Relaxed surfaces of TiAl2Ge (I-4m2)

Miller indices refer to the conventional cell with roughly a = 3.8 Å, c = 8.6 Å. A slab's termination, or an adsorbate's site, needn't be the most stable one. Unless it was free, the lattice is the bulk crystal's, which may come from another functional.

A (112) slab (14 Al, 7 Ge and 7 Ti atoms), relaxed in r2SCAN:
28
Lattice="5.0128 0 0 0 5.3827 0 0 0 28.3234" pbc="T T F"
Al 4.908 2.72 7.072
Ge 2.498 1.282 7.278
Al 2.463 4.022 7.252
Ti 4.93 5.378 7.444
Al 3.411 0.006 9.582
Al 1.007 1.364 9.56
Ti 3.537 2.697 9.619
Ge 1.012 4.027 9.595
Ti 2.102 0.005 11.913
Ge 4.613 1.347 11.879
Al 2.086 2.696 11.866
Al 4.609 4.051 11.871
Al 0.678 0.007 14.162
Al 3.184 1.356 14.162
Ti 0.678 2.697 14.162
Ge 3.184 4.043 14.162
Ti 4.267 0.005 16.41
Ge 1.755 1.347 16.445
Al 4.283 2.696 16.458
Al 1.759 4.051 16.452
Al 2.958 0.006 18.741
Ti 2.832 2.697 18.704
Ge 0.344 4.027 18.729
Al 0.348 1.364 18.763
Ti 1.439 5.378 20.879
Ge 3.871 1.282 21.045
Al 3.905 4.022 21.072
Al 1.461 2.72 21.251

A (100) slab (14 Al, 7 Ge and 7 Ti atoms), relaxed in r2SCAN:
28
Lattice="3.8062 0 0 0 8.4581 0 0 0 26.1185" pbc="T T F"
Al 1.903 6.36 7.249
Al 0 4.288 7.269
Ge 1.903 2.041 7.353
Ti 0 0.029 7.469
Al 0 2.147 9.178
Ge 0 6.322 9.192
Al 1.903 0.028 9.281
Ti 1.903 4.231 9.264
Al 0 4.22 11.142
Al 1.903 6.333 11.134
Ge 1.903 2.095 11.154
Ti 0 8.448 11.175
Al 0 2.098 13.059
Ti 1.903 4.216 13.059
Ge 0 6.335 13.059
Al 1.903 8.449 13.059
Ti 0 8.448 14.943
Ge 1.903 2.095 14.965
Al 0 4.22 14.977
Al 1.903 6.333 14.984
Al 1.903 0.028 16.838
Al 0 2.147 16.94
Ti 1.903 4.231 16.854
Ge 0 6.322 16.926
Ti 0 0.029 18.65
Ge 1.903 2.041 18.765
Al 0 4.288 18.849
Al 1.903 6.36 18.869

A (001) slab (8 Al, 4 Ge and 4 Ti atoms), relaxed in r2SCAN with the first 8 atoms held:
16
Lattice="3.8062 0 0 0 3.8062 0 0 0 29.5016" pbc="T T F"
Ge 1.903 0 11.579
Al 0 1.903 11.579
Ti 0 0 13.694
Al 1.903 1.903 13.694
Al 1.903 0 15.808
Ge 0 1.903 15.808
Al 0 0 17.923
Ti 1.903 1.903 17.923
Ge 0 1.903 7.2
Al 1.903 0 7.35
Al 0 0 9.322
Ti 1.903 1.903 9.489
Ge 1.903 0 20.104
Al 0 1.903 20.084
Ti 0 0 22.082
Al 1.903 1.903 22.529

A (213) slab (16 Al, 8 Ge and 8 Ti atoms), relaxed in r2SCAN with the first 12 atoms held:
32
Lattice="5.0128 0 0 1.445 8.3873 0 0 0 25.9932" pbc="T T F"
Ti 2.123 3.952 10.993
Ge 4.629 5.248 11.357
Al 2.123 6.543 11.722
Al 4.629 7.839 12.086
Ti 0.678 0.747 12.45
Ge 3.184 2.042 12.814
Al 0.678 3.338 13.179
Al 3.184 4.633 13.543
Ti 5.691 5.929 13.907
Ge 3.184 7.224 14.272
Al 4.246 0.132 14.636
Al 1.739 1.428 15
Al 5.184 7.787 7.459
Al 1.099 0.627 7.712
Ti 3.522 1.956 8.201
Ge 1.063 3.225 8.305
Al 3.499 4.619 8.567
Al 1.107 5.849 9.063
Ti 3.577 7.151 9.6
Ge 4.621 0.055 9.921
Al 2.036 1.387 10.265
Al 4.616 2.687 10.585
Ti 4.25 2.715 15.34
Ge 1.765 4.002 15.742
Al 4.367 5.296 16.122
Al 1.765 6.628 16.525
Ti 4.284 7.867 16.805
Ge 0.279 0.776 17.205
Al 2.83 2.065 17.77
Al 5.297 3.377 17.966
Ti 2.846 4.732 18.157
Ge 5.304 5.897 18.592

A (113) slab (44 Al, 22 Ge and 22 Ti atoms), relaxed in r2SCAN:
88
Lattice="5.3827 0 0 0 23.3863 0 0 0 25.4072" pbc="T T F"
Ge 1.317 5.805 7.272
Al 4.075 5.715 7.405
Al 5.364 8.119 7.716
Al 2.666 19.96 7.795
Ti 2.693 7.984 8.028
Ti 5.373 19.791 7.96
Al 1.307 22.265 8.195
Al 4.023 10.47 8.325
Ge 4.096 22.202 8.253
Ge 1.4 10.458 8.368
Al 2.638 1.213 8.544
Al 5.335 12.832 8.585
Ti 5.359 1.197 8.89
Ti 2.676 12.801 8.946
Al 1.339 3.684 9.054
Ge 4.081 3.655 9.15
Ge 1.434 15.241 9.224
Al 4.022 15.219 9.213
Al 0.032 17.49 9.281
Ti 2.72 17.77 9.679
Al 2.671 6.013 9.755
Ti 5.378 6.181 9.867
Al 4.04 20.229 10.248
Ge 1.329 20.252 10.209
Al 1.347 8.579 10.334
Ge 4.053 8.585 10.326
Al 5.38 22.649 10.676
Ti 2.691 22.734 10.73
Al 2.688 10.963 10.816
Ti 5.378 11.042 10.84
Ge 1.349 1.801 11.194
Al 4.012 1.785 11.206
Al 1.332 13.474 11.264
Ge 4.052 13.461 11.294
Al 5.382 4.179 11.642
Ti 2.69 4.23 11.704
Ti 0.009 15.926 11.667
Al 2.695 15.881 11.656
Al 1.33 18.381 12.091
Ge 4.045 18.362 12.119
Ge 1.339 6.708 12.255
Al 4.022 6.699 12.26
Ti 0.002 20.858 12.636
Al 2.688 20.859 12.642
Ti 2.693 9.19 12.771
Al 5.38 9.188 12.765
Al 1.331 23.348 13.147
Ge 4.03 23.339 13.152
Ge 1.354 11.685 13.288
Al 4.021 11.666 13.316
Ti 5.381 2.431 13.703
Ti 2.7 14.121 13.74
Al 2.691 2.482 13.765
Al 0.004 14.166 13.751
Ge 1.361 16.586 14.114
Al 4.023 16.573 14.143
Al 1.321 4.876 14.201
Ge 4.04 4.86 14.213
Ti 2.686 19.006 14.567
Al 5.38 19.084 14.592
Ti 0 7.314 14.677
Al 2.689 7.399 14.731
Ge 1.362 21.463 15.081
Al 4.039 21.469 15.073
Al 1.349 9.818 15.159
Ge 4.02 9.795 15.199
Ti 2.687 0.48 15.541
Al 5.363 0.648 15.652
Ti 0.028 12.278 15.728
Al 2.723 12.557 16.126
Al 1.33 14.828 16.194
Ge 4.125 14.807 16.183
Ge 1.39 3.006 16.257
Al 4.031 2.977 16.353
Ti 2.667 5.464 16.517
Ti 5.367 17.247 16.461
Al 2.643 17.215 16.822
Al 5.33 5.448 16.863
Ge 4.092 19.589 17.039
Al 1.332 19.577 17.082
Ge 1.405 7.845 17.154
Al 3.998 7.783 17.212
Ti 2.682 10.256 17.447
Ti 0.002 22.063 17.379
Al 5.357 10.087 17.612
Al 2.672 21.929 17.691
Al 1.383 0.946 18.002
Ge 4.008 0.856 18.135

A (103) slab (14 Al, 7 Ge and 7 Ti atoms), relaxed in r2SCAN with the first 12 atoms held:
28
Lattice="3.8062 0 0 -1.9031 7.1049 0 0 0 29.9923" pbc="T T F"
Al 1.903 3.505 11.881
Ge 1.903 6.293 12.447
Ti 0 1.976 13.014
Al 0 4.764 13.58
Al 1.903 0.447 14.147
Ge 1.903 3.235 14.713
Ti 1.903 6.022 15.279
Al 0 1.705 15.846
Al 0 4.493 16.412
Ge 1.903 0.176 16.978
Ti 1.903 2.964 17.545
Al 1.903 5.752 18.111
Al 0 2.734 7.488
Ge 0 5.376 7.826
Ti 1.903 0.977 8.546
Al 1.903 3.81 9.045
Al 1.903 6.424 9.353
Ge 0 2.202 10.197
Ti 0 5.036 10.789
Al 1.903 0.685 11.285
Al 0 1.498 18.764
Ge 0 4.24 19.239
Ti 0 7.038 19.767
Al 1.903 2.697 20.453
Al 1.903 5.649 21.05
Ge 0 1.248 21.667
Ti 0 4.054 21.9
Al 0 6.65 22.638

A (113) slab (22 Al, 11 Ge and 11 Ti atoms), relaxed in r2SCAN with the first 16 atoms held:
44
Lattice="5.3827 0 0 2.6914 11.6932 0 0 0 24.9205" pbc="T T F"
Al 2.691 11.035 10.757
Ti 5.383 11.035 10.757
Ge 1.346 1.801 11.244
Al 4.037 1.801 11.244
Ti 2.691 4.26 11.73
Al 5.383 4.26 11.73
Al 4.037 6.718 12.217
Ge 6.728 6.718 12.217
Ti 2.691 9.177 12.704
Al 5.383 9.177 12.704
Al 4.037 11.636 13.19
Ge 6.728 11.636 13.19
Al 2.691 2.401 13.677
Ti 5.383 2.401 13.677
Al 1.346 4.86 14.164
Ge 4.037 4.86 14.164
Ge 6.704 5.788 7.259
Al 4.086 5.693 7.384
Al 5.367 8.119 7.67
Ti 2.698 7.976 7.985
Al 4.017 10.492 8.264
Ge 6.782 10.473 8.305
Al 2.645 1.181 8.547
Ti 5.37 1.176 8.899
Al 1.347 3.657 9.099
Ge 4.096 3.639 9.18
Al 2.679 6.001 9.721
Ti 5.387 6.169 9.841
Ge 4.055 8.592 10.267
Al 6.74 8.592 10.275
Ti 5.384 7.302 14.639
Al 2.692 7.395 14.678
Ge 4.023 9.787 15.132
Al 6.735 9.805 15.098
Ti 2.699 0.55 15.655
Al 5.395 0.818 16.028
Ge 1.415 3.043 16.154
Al 4.001 3.062 16.172
Ti 2.658 5.489 16.486
Al 5.323 5.431 16.838
Ge 6.795 7.846 17.091
Al 4.007 7.787 17.156
Ti 2.686 10.25 17.389
Al 5.365 10.092 17.559
